Relaxed surfaces of SiO2 (P61)

Miller indices refer to the conventional cell with roughly a = 7.1 Å, c = 6.6 Å. A slab's termination, or an adsorbate's site, needn't be the most stable one. Unless it was free, the lattice is the bulk crystal's, which may come from another functional.

A (10-11) slab (36 O and 18 Si atoms), relaxed in r2SCAN with the first 21 atoms held:
54
Lattice="7.1444 0 0 3.5722 9.1454 0 0 0 27.4288" pbc="T T F"
O 6.354 1.638 11.182
O 8.385 4.426 11.416
O 6.794 9.007 11.456
O 0.908 0.255 12.638
Si 6.916 1.392 12.674
Si 5.98 8.86 12.841
Si 8.309 4.143 12.997
O 7.495 2.776 13.261
O 5.904 7.308 13.256
O 5.721 0.88 13.616
O 2.664 3.987 13.553
O 7.584 5.355 13.772
O 3.133 0.589 13.983
O 4.996 5.015 14.093
Si 6.208 6.064 14.225
Si 4.509 1.1 14.65
Si 3.8 4.119 14.683
O 4.362 2.653 15.054
O 6.354 6.597 15.738
O 4.813 0.24 15.973
O 3.222 4.821 16.013
O 4.011 6.952 7.811
Si 6.052 3.836 8.324
O 4.501 4.321 8.403
O 6.177 2.265 8.659
Si 3.724 5.673 8.833
O 6.219 8.109 9.002
O 2.211 5.2 9.051
Si 4.637 7.826 9.076
O 0.358 0.089 9.357
O 6.83 4.786 9.369
O 4.909 0.135 9.498
Si 6.231 1.024 9.698
Si 8.15 5.332 10.117
O 4.3 6.565 10.114
Si 7.366 8.315 10.129
O 7.984 6.878 10.525
O 8.012 5.137 17.178
Si 6.98 6.361 17.209
Si 2.352 4.53 17.353
Si 8.36 9.133 17.579
O 2.29 2.984 17.653
O 7.618 7.69 17.796
O 5.701 5.901 18.146
O 9.89 8.993 18.062
O 3.973 1.127 18.318
O 3.095 5.455 18.508
Si 4.344 6.347 18.797
O 1.449 0.853 18.889
Si 2.67 1.93 18.896
Si 0.114 0.104 19.404
O 4.257 7.638 19.632
O 2.943 2.773 20.191
O 6.496 0.646 20.645

A (10-10) slab (24 O and 12 Si atoms), relaxed in r2SCAN:
36
Lattice="6.7347 0 0 0 7.1444 0 0 0 25.499" pbc="T T F"
O 0.269 5.935 6.898
O 2.797 6.695 7.822
Si 1.249 5.962 8.058
Si 3.576 0.807 8.262
O 2.86 2.193 8.397
O 5.092 0.776 8.651
O 1.748 4.55 8.751
O 0.756 6.864 9.391
Si 2.584 3.427 9.465
Si 6.054 0.203 9.872
O 4.029 3.903 9.993
O 5.143 6.218 10.573
O 1.783 2.749 10.696
O 6.218 1.419 10.913
Si 4.879 4.72 11.093
O 6.298 4.004 11.341
Si 0.382 2.625 11.486
O 4.036 4.808 12.459
O 0.669 2.337 13.04
Si 3.749 4.519 14.013
O 2.93 3.14 14.158
Si 1.512 2.425 14.406
O 2.851 5.725 14.586
O 5.15 4.395 14.803
O 1.776 0.926 14.926
O 0.662 3.242 15.506
Si 2.687 6.942 15.627
Si 5.951 3.718 16.034
O 4.124 0.28 16.108
O 5.115 2.594 16.748
O 1.724 6.368 16.848
O 6.227 4.951 17.102
Si 0.209 6.337 17.237
Si 4.617 1.183 17.441
O 6.164 0.449 17.677
O 3.636 1.209 18.601

A (10-11) slab (36 O and 18 Si atoms), relaxed in r2SCAN with the first 21 atoms held:
54
Lattice="7.1444 0 0 3.5722 9.1454 0 0 0 27.1545" pbc="T T F"
O 6.354 1.638 11.182
O 8.385 4.426 11.416
O 6.794 9.007 11.456
O 0.908 0.255 12.638
Si 6.916 1.392 12.674
Si 5.98 8.86 12.841
Si 8.309 4.143 12.997
O 7.495 2.776 13.261
O 5.904 7.308 13.256
O 5.721 0.88 13.616
O 2.664 3.987 13.553
O 7.584 5.355 13.772
O 3.133 0.589 13.983
O 4.996 5.015 14.093
Si 6.208 6.064 14.225
Si 4.509 1.1 14.65
Si 3.8 4.119 14.683
O 4.362 2.653 15.054
O 6.354 6.597 15.738
O 4.813 0.24 15.973
O 3.222 4.821 16.013
O 6.65 4.069 6.78
O 3.992 6.988 7.807
Si 6.059 3.847 8.245
O 4.519 4.359 8.405
O 6.119 2.281 8.669
Si 3.737 5.693 8.819
O 6.217 8.14 8.991
O 2.226 5.23 9.077
Si 4.632 7.856 9.054
O 0.376 0.128 9.365
O 6.836 4.728 9.371
O 4.935 0.102 9.53
Si 6.228 1.046 9.67
Si 8.128 5.318 10.087
O 4.312 6.601 10.107
Si 7.362 8.3 10.113
O 7.923 6.852 10.552
O 7.97 5.009 17.151
Si 6.977 6.263 17.178
Si 2.376 4.605 17.36
Si 8.066 9.09 17.513
O 7.814 7.518 17.745
O 2.404 3.098 17.835
O 3.256 0.727 18.109
O 5.726 5.915 18.171
O 5.879 0.331 18.348
O 3.04 5.647 18.447
Si 0.179 0.173 18.908
Si 2.679 1.993 19.01
Si 4.413 6.215 19.03
O 1.062 1.396 19.229
O 4.273 7.86 19.194
O 3.421 2.415 20.275

A (10-12) slab (48 O and 24 Si atoms), relaxed in r2SCAN with the first 27 atoms held:
72
Lattice="7.1444 0 0 0 14.0885 0 0 0 25.0058" pbc="T T F"
O 1.24 5.459 10.246
Si 0.228 9.547 10.28
Si 6.916 2.182 10.454
Si 2.635 11.535 10.476
O 5.721 1.393 11.181
O 3.133 0.999 11.433
O 0.351 3.302 11.458
Si 1.165 4.681 11.65
O 6.794 9.782 11.765
O 2.664 4.353 12.126
O 2.782 11.551 12.08
Si 4.509 1.267 12.23
O 0.439 5.577 12.775
O 5.904 7.592 12.919
O 4.996 5.151 12.969
Si 5.98 9.195 13.028
O 4.48 9.772 13.01
O 4.362 2.605 13.115
O 4.813 0.025 13.203
Si 3.8 4.112 13.238
Si 6.208 6.101 13.433
Si 3.344 10.836 13.412
O 2.148 10.047 14.138
O 6.705 9.653 14.391
O 3.923 11.956 14.415
Si 4.737 13.335 14.608
O 3.222 4.347 14.723
O 2.622 0.689 6.165
O 6.212 4.515 6.945
O 4.593 2.408 7.138
O 4.514 6.761 7.231
Si 3.388 1.357 7.277
O 3.86 9.296 7.677
Si 5.582 5.738 7.852
Si 5.509 3.43 7.975
Si 3.594 7.732 8.145
O 2.14 7.056 8.241
O 6.743 6.593 8.535
O 4.777 4.65 8.824
O 3.176 1.207 8.853
O 6.505 2.685 8.98
Si 4.605 9.605 9.13
O 6.214 9.747 9.163
Si 0.978 6.767 9.332
O 4.193 8.077 9.664
O 3.991 10.886 9.869
O 2.44 13.023 9.92
O 1.383 10.632 10.005
Si 2.389 0.528 10.1
O 0.889 1.057 10.158
O 0.848 8.061 10.276
O 6.415 6.191 15.031
O 6.246 13.004 15.061
Si 0.928 10.018 15.17
O 3.947 0.139 15.674
O 2.27 2.101 15.74
Si 2.309 3.661 15.908
O 0.753 4.22 15.933
O 0.763 11.266 16.103
O 1.382 13.78 16.091
O 1.42 8.733 16.163
Si 6.885 5.396 16.342
Si 0.12 12.789 16.333
Si 2.631 0.651 16.485
Si 1.847 7.379 16.776
O 3.323 6.865 17.009
O 5.531 5.094 17.169
O 0.662 6.449 17.239
O 3.006 4.249 17.269
Si 4.02 5.413 17.716
O 6.55 12.893 17.731
O 2.863 0.884 18.026

A (11-21) slab (48 O and 24 Si atoms), relaxed in r2SCAN with the first 31 atoms held:
72
Lattice="9.8183 0 0 2.0201 9.6082 0 0 0 25.7733" pbc="T T F"
O 5.538 0.097 10.617
O 0.52 0.039 10.774
Si 9.069 1.012 10.92
Si 9.683 6.238 10.997
Si 3.958 9.052 11.245
Si 2.934 6.131 11.423
O 8.771 7.502 11.388
O 1.364 6.486 11.532
O 3.799 7.481 11.576
O 7.908 0.257 11.748
O 9.512 2.342 11.713
O 9.037 4.925 11.664
Si 8.535 9.057 11.725
O 2.488 0.212 12.549
Si 9.079 3.619 12.598
O 3.334 5.115 12.602
O 7.606 3.381 13.198
O 7.844 9.159 13.172
O 10.158 3.846 13.773
O 5.14 3.788 13.93
Si 3.87 4.761 14.076
Si 2.464 0.379 14.153
Si 6.557 3.193 14.4
O 1.552 1.643 14.543
Si 5.533 0.272 14.579
O 3.964 0.627 14.687
O 6.398 1.622 14.732
O 3.838 8.675 14.82
Si 1.316 3.198 14.881
O 2.709 4.007 14.904
O 4.314 6.091 14.869
O 10.261 5.272 6.881
O 2.788 6.153 7.483
O 6.646 2.391 7.598
O 7.757 6.044 7.666
O 4.383 3.982 8.124
Si 9.252 5.296 8.067
Si 6.601 6.934 8.182
O 6.877 8.467 8.415
Si 5.335 2.776 8.541
Si 3.768 5.46 8.478
O 5.191 6.411 8.536
O 8.736 3.846 8.623
O 4.386 1.471 8.737
Si 7.672 2.693 8.864
O 9.678 6.121 9.406
Si 4.426 0.055 9.467
O 8.465 1.415 9.473
O 6.357 3.109 9.819
O 3.308 5.388 10.049
O 5.014 9.259 10.054
O 6.944 4.024 15.726
Si 3.81 7.356 15.744
O 8.095 8.932 15.801
O 10.414 3.292 16.299
O 2.468 6.965 16.482
O 5.036 7.771 16.834
O 9.901 7.517 17.237
Si 8.845 8.694 17.233
Si 7.109 4.337 17.277
O 8.585 4.897 17.484
Si 9.95 4.033 17.641
Si 6.273 7.187 17.57
O 6.185 5.623 17.743
O 7.424 0.497 17.838
Si 1.509 6.835 17.866
O 1.194 5.164 18.048
O 7.473 8.07 18.071
O 6.801 3.021 18.166
O 9.377 2.658 18.468
Si 7.923 1.883 18.596
O 2.093 7.528 19.099

A (11-22) slab (60 O and 30 Si atoms), relaxed in r2SCAN with the first 28 atoms held:
90
Lattice="9.8183 0 0 0 12.3745 0 0 0 26.0764" pbc="T T F"
O 5.313 7.591 11.11
O 6.658 3.415 11.384
Si 7.818 4.534 11.429
O 4.574 1.871 11.761
O 2.901 8.356 11.795
O 1.238 2.772 11.866
O 7.747 8.198 11.9
Si 0.61 11.116 12.054
O 8.956 10.504 12.258
O 0.568 0.298 12.451
Si 7.907 9.463 12.888
Si 1.214 1.653 13.027
O 8.262 4.783 12.957
O 6.489 10.206 13.04
O 1.688 10.363 12.984
Si 4.283 1.258 13.219
Si 2.666 9.099 13.201
O 4.683 12.077 13.2
O 2.713 1.404 13.56
O 4.058 9.602 13.835
Si 5.219 10.721 13.879
O 0.302 2.168 14.245
O 1.974 8.058 14.211
O 8.457 8.96 14.316
O 5.148 2.011 14.35
Si 7.829 4.929 14.504
O 6.356 4.317 14.708
O 7.787 6.485 14.902
O 2.564 8.024 7.042
O 4.464 10.039 7.218
O 7.172 9.996 7.561
Si 5.768 10.724 7.654
O 7.941 1.577 7.855
Si 3.126 9.156 7.904
O 3.752 4.874 7.964
O 5.841 12.215 8.12
O 2.107 10.427 8.189
Si 8.133 8.881 8.302
O 0.04 12.055 8.298
Si 6.729 1.05 8.837
O 9.476 9.516 8.848
Si 9.077 0.954 8.904
Si 0.754 10.753 8.939
O 7.217 8.109 9.344
O 5.649 2.065 9.39
Si 3.233 4.893 9.434
O 3.829 8.842 9.372
O 0.322 1.96 9.523
O 1.766 4.186 9.704
O 7.829 0.438 9.912
O 3.108 6.37 10.154
Si 0.69 3.277 10.425
O 4.272 4.102 10.457
O 1.027 10.977 10.508
O 9.11 4.064 10.61
Si 3.771 7.75 10.566
Si 5.264 2.91 10.74
O 7.292 5.892 10.742
Si 6.865 7.421 10.796
Si 5.386 3.238 15.386
Si 8.587 7.765 15.386
O 8.861 4.149 15.456
O 5.607 10.98 15.452
Si 0.265 3.093 15.568
O 1.644 3.826 15.682
Si 1.844 7.469 15.7
O 2.643 6.13 15.845
O 4.116 3.993 15.906
O 0.222 7.423 15.943
O 6.189 2.564 16.624
Si 2.76 4.635 16.567
O 7.908 0.362 16.676
O 7.733 8.363 16.694
O 0.903 10.74 16.684
O 2.448 8.518 16.803
O 0.034 2.192 16.913
Si 5.126 11.174 16.974
O 3.598 10.819 17.211
Si 2.237 9.985 17.347
Si 6.666 1.261 17.369
O 5.423 0.248 17.598
Si 7.525 9.589 17.612
Si 8.963 1.159 17.712
O 6.078 10.118 17.85
O 2.634 4.633 18.105
Si 0.323 10.972 18.21
O 8.71 10.171 18.443
O 0.058 0.126 18.574
O 7.683 1.725 18.589
O 1.59 10.188 18.877

A (21-31) slab (120 O and 60 Si atoms), relaxed in r2SCAN with the first 70 atoms held:
180
Lattice="15.2468 0 0 6.6955 17.6768 0 0 0 24.502" pbc="T T F"
Si 11.996 0.821 10.328
Si 3.82 2.669 10.279
Si 7.72 9.66 10.328
Si 14.791 11.507 10.279
O 12.786 2.217 10.417
Si 14.115 3.122 10.388
O 8.511 11.056 10.417
Si 9.84 11.96 10.388
O 10.642 6.703 10.605
O 6.366 15.542 10.605
Si 9.05 6.894 10.767
O 8.7 8.468 10.791
Si 20.022 15.732 10.767
O 19.671 17.307 10.791
O 3.094 3.954 10.917
O 14.065 12.792 10.917
O 13.201 7.153 11.014
O 8.925 15.991 11.014
O 10.702 0.913 11.278
O 6.426 9.752 11.278
O 4.731 1.912 11.37
O 15.702 10.75 11.37
O 2.528 6.42 11.536
Si 18.104 7.99 11.454
O 13.499 15.258 11.536
Si 13.829 16.829 11.454
O 14.203 3.932 11.772
O 9.928 12.771 11.772
O 4.38 8.234 11.921
O 15.351 17.072 11.921
Si 2.721 4.939 12.131
O 8.578 6.222 12.147
Si 13.692 13.777 12.131
O 19.549 15.06 12.147
O 17.109 8.798 12.433
O 12.834 17.637 12.433
Si 9.769 0.415 12.488
Si 13.669 7.406 12.537
Si 5.493 9.254 12.488
Si 9.394 16.245 12.537
Si 4.818 0.868 12.597
O 14.46 8.802 12.626
Si 15.789 9.707 12.597
O 10.184 17.641 12.626
O 16.591 4.45 12.814
O 12.316 13.288 12.814
Si 15 4.641 12.976
O 14.65 6.215 13
Si 10.724 13.479 12.976
O 10.374 15.053 13
O 9.043 1.7 13.126
O 4.768 10.539 13.126
O 3.904 4.899 13.224
O 14.875 13.738 13.224
O 12.376 7.498 13.488
O 8.1 16.337 13.488
O 6.405 8.497 13.579
O 17.376 17.335 13.579
O 8.477 4.167 13.745
Si 8.807 5.737 13.663
O 19.448 13.005 13.745
Si 19.778 14.575 13.663
O 4.906 1.679 13.981
O 15.877 10.517 13.981
O 10.33 5.98 14.13
O 6.054 14.819 14.13
Si 8.671 2.685 14.34
Si 4.395 11.524 14.34
O 14.528 3.968 14.357
O 10.252 12.807 14.357
O 13.994 5.426 6.77
O 10.512 1.465 6.872
O 8.875 5.799 6.931
O 9.977 14.341 6.858
O 7.511 13.261 7.302
O 20.078 14.368 7.295
Si 10.712 2.949 7.521
O 12.092 3.658 7.461
Si 5.988 13.31 7.467
O 17.785 16.155 7.46
O 0.822 1.95 7.696
O 11.869 10.754 7.651
Si 10.484 0.046 7.801
O 6.648 1.406 7.821
O 17.345 10.553 7.831
O 5.462 11.794 7.796
Si 13.167 4.907 7.988
O 17.782 13.427 7.998
Si 9.016 14.004 8.004
Si 18.594 14.841 8.067
O 7.071 4.186 8.234
Si 8.476 5.033 8.216
O 9.558 3.637 8.323
Si 5.734 10.32 8.321
O 8.983 0.008 8.37
O 4.47 9.423 8.385
O 12.292 6.074 8.735
Si 17.291 12.016 8.663
O 8.109 15.173 8.701
O 11.586 0.55 8.828
Si 6.497 2.793 8.771
O 7.092 9.702 8.766
Si 7.591 0.69 8.962
Si 18.241 9.875 9.028
Si 12.149 10.273 9.118
Si 1.147 1.512 9.169
O 4.966 3.081 9.191
O 13.975 4.159 9.181
O 15.821 12.198 9.212
O 9.497 13.002 9.193
O 11.874 8.677 9.358
O 7.497 17.609 9.448
O 8.394 5.994 9.579
O 13.706 10.531 9.639
O 19.132 15.07 9.56
O 2.703 1.711 9.655
O 18.406 11.365 9.757
O 7.582 2.086 9.86
Si 12.024 7.169 9.881
O 17.865 8.625 9.941
Si 7.749 16.128 9.925
O 13.653 17.21 9.886
O 11.16 11.072 10.203
O 15.462 2.261 10.3
Si 11.395 7.062 14.647
O 18.813 15.412 14.639
Si 4.487 5.092 14.714
O 7.846 6.575 14.65
Si 15.46 13.931 14.712
Si 7.12 15.902 14.651
O 5.169 6.555 14.835
Si 6.495 7.445 14.806
O 16.142 15.39 14.844
Si 17.462 16.288 14.801
O 7.334 2.142 15.026
O 18.303 10.972 15.008
O 16.536 12.816 15.042
O 5.557 3.977 15.051
O 8.474 9.972 15.248
O 12.749 1.135 15.256
Si 5.71 2.34 15.252
O 10.746 8.36 15.315
Si 16.681 11.181 15.256
O 21.716 17.198 15.316
O 9.874 2.714 15.448
O 5.6 11.549 15.438
O 3.225 5.08 15.735
O 14.2 13.904 15.737
O 12.269 6.248 15.811
O 7.996 15.085 15.809
Si 14.896 3.595 15.874
Si 10.619 12.433 15.876
Si 14.17 0.705 15.982
Si 9.894 9.541 15.978
O 15.105 2.015 16.116
O 10.827 10.853 16.114
O 6.623 8.272 16.203
O 17.601 17.102 16.206
O 16.14 4.389 16.456
O 11.863 13.228 16.455
Si 11.92 0.599 16.612
O 5.15 1.826 16.62
Si 12.222 4.872 16.559
Si 7.642 9.445 16.608
O 16.128 10.668 16.623
Si 7.942 13.709 16.56
O 13.551 4.069 16.736
O 9.273 12.907 16.735
Si 2.335 4.844 17.024
Si 13.305 13.683 17.024
Si 10.029 2.855 17.074
Si 5.736 11.693 17.075
O 10.896 4.344 17.188
O 6.611 13.186 17.177
O 13.363 0.181 17.325
O 9.083 9.022 17.32
O 11.177 1.746 17.465
O 6.902 10.594 17.455
O 2.625 5.089 18.481
O 13.588 13.938 18.481
